Relaxed surfaces of NdCoSi (I41md)

Miller indices refer to the conventional cell with roughly a = 4.1 Å, c = 14.0 Å. A slab's termination, or an adsorbate's site, needn't be the most stable one. Unless it was free, the lattice is the bulk crystal's, which may come from another functional.

A (105) slab (20 Co, 20 Nd and 20 Si atoms), relaxed in r2SCAN+rVV10 with the first 18 atoms held:
60
Lattice="8.2922 0 0 -2.0187 12.3462 0 0 0 25.5202" pbc="T T F"
Si 0.133 10.347 10.932
Si 4.279 10.347 10.932
Co 2.229 6.301 12.312
Co 6.375 6.301 12.312
Nd 0.03 3.873 12.425
Nd 4.176 3.873 12.425
Si 2.135 1.54 12.662
Si 6.281 1.54 12.662
Co 0.108 11.546 12.922
Co 4.254 11.546 12.922
Nd 2.197 9.236 12.957
Nd 6.343 9.236 12.957
Si 0.129 6.881 13.208
Si 4.275 6.881 13.208
Co 2.225 2.835 14.588
Co 6.371 2.835 14.588
Nd 0.027 0.408 14.701
Nd 4.173 0.408 14.701
Co 0.084 0.704 7.832
Co 4.231 0.704 7.832
Nd 0.109 10.642 7.949
Nd 4.255 10.642 7.949
Si 2.17 8.45 8.201
Si 6.316 8.45 8.201
Co 2.165 6.134 8.46
Co 6.311 6.134 8.46
Si 2.134 1.349 8.6
Si 6.28 1.349 8.6
Nd 0.086 3.662 8.551
Nd 4.232 3.662 8.551
Co 2.221 9.863 9.979
Co 6.368 9.863 9.979
Nd 0.081 7.3 10.167
Nd 4.227 7.3 10.167
Si 2.151 4.942 10.42
Si 6.297 4.942 10.42
Co 2.109 2.648 10.542
Co 6.255 2.648 10.542
Nd 0.068 0.326 10.697
Nd 4.214 0.326 10.697
Si 0.118 10.469 14.975
Si 4.264 10.469 14.975
Co 0.11 8.163 15.212
Co 4.256 8.163 15.212
Nd 2.188 5.747 15.261
Nd 6.334 5.747 15.261
Si 0.141 3.348 15.46
Si 4.287 3.348 15.46
Nd 2.168 9.313 16.986
Nd 6.314 9.313 16.986
Co 0.202 11.671 16.966
Co 4.348 11.671 16.966
Si 0.101 7.001 17.103
Si 4.247 7.001 17.103
Co 0.143 4.742 17.253
Co 4.289 4.742 17.253
Nd 2.208 2.18 17.41
Nd 6.354 2.18 17.41
Si -1.875 12.238 17.679
Si 2.271 12.238 17.679

A (103) slab (16 Co, 16 Nd and 16 Si atoms, net moment 0.7 μB), relaxed in r2SCAN+rVV10 with the first 18 atoms held:
48
Lattice="8.2922 0 0 2.1239 9.1678 0 0 0 27.1736" pbc="T T F"
Nd 2.056 0.761 11.641
Nd 6.202 0.761 11.641
Si 2.155 3.869 11.653
Si 6.301 3.869 11.653
Si 2.138 7.727 12.45
Si 6.284 7.727 12.45
Co 2.13 5.525 13.283
Co 6.276 5.525 13.283
Nd 4.219 3.296 13.89
Nd 8.365 3.296 13.89
Co 0.105 0.292 13.995
Co 4.251 0.292 13.995
Si 2.151 1.077 14.718
Si 6.297 1.077 14.718
Nd 4.176 7.137 14.706
Nd 8.322 7.137 14.706
Si 2.135 4.936 15.515
Si 6.281 4.936 15.515
Co 4.25 5.711 8.066
Co 8.401 5.721 8.061
Nd 8.366 8.65 8.092
Nd 4.217 8.652 8.085
Si 2.178 6.526 8.611
Si 6.322 6.524 8.597
Nd 2.089 3.45 8.71
Nd 6.234 3.451 8.714
Si 4.15 1.299 9.395
Si 8.301 1.301 9.394
Co 2.127 8.272 10.136
Co 6.265 8.267 10.13
Co 8.377 3.145 10.796
Co 4.226 3.151 10.785
Nd 4.226 6.058 10.896
Nd 8.366 6.06 10.889
Co 2.151 2.73 16.351
Co 6.253 2.746 16.375
Nd 8.324 0.368 16.729
Nd 4.194 0.342 17.007
Co 6.401 6.506 17.181
Co 2.265 6.623 17.297
Nd 4.158 4.211 17.743
Nd 8.332 4.26 17.745
Si 8.414 7.306 17.784
Si 4.371 7.246 17.852
Si 2.024 1.87 18.396
Si 6.331 1.896 18.432
Co 3.421 8.973 18.988
Co 9.17 9.023 19.13

A (114) slab (12 Co, 12 Nd and 12 Si atoms), relaxed in r2SCAN+rVV10 with the first 14 atoms held:
36
Lattice="5.861 0 0 -2.8657 8.9636 0 0 0 28.3681" pbc="T T F"
Nd -1.402 4.814 11.737
Si 0.124 7.467 12.195
Co 1.603 5.685 12.623
Nd 3.026 8.274 12.918
Si 4.487 2.064 13.26
Co 3.036 0.312 13.653
Nd 1.528 2.895 13.955
Si 3.054 5.548 14.413
Co 4.534 3.766 14.841
Nd 0.095 6.355 15.136
Si 1.557 0.145 15.478
Co 3.101 7.356 15.871
Nd 4.459 0.975 16.173
Si 0.124 3.629 16.631
Si 3.142 2.481 7.911
Co 4.527 0.706 8.269
Nd 0.175 3.134 8.489
Si -1.463 5.839 8.924
Co 2.956 4.183 9.247
Nd 1.447 6.743 9.491
Si 0.108 0.394 10.001
Co -1.312 7.572 10.376
Nd 2.982 1.241 10.689
Si 1.531 4.022 11.036
Co 0.123 2.242 11.432
Co 1.468 1.806 17.152
Nd 3.056 4.449 17.319
Si 1.618 7.1 17.641
Co 0.358 5.263 18.314
Nd -1.322 8.052 18.379
Si 2.971 1.756 18.924
Co 1.612 8.951 18.942
Nd 0.008 2.588 19.539
Si -1.222 5.443 19.971
Co 3.066 3.79 20.092
Nd 1.719 6.436 20.475
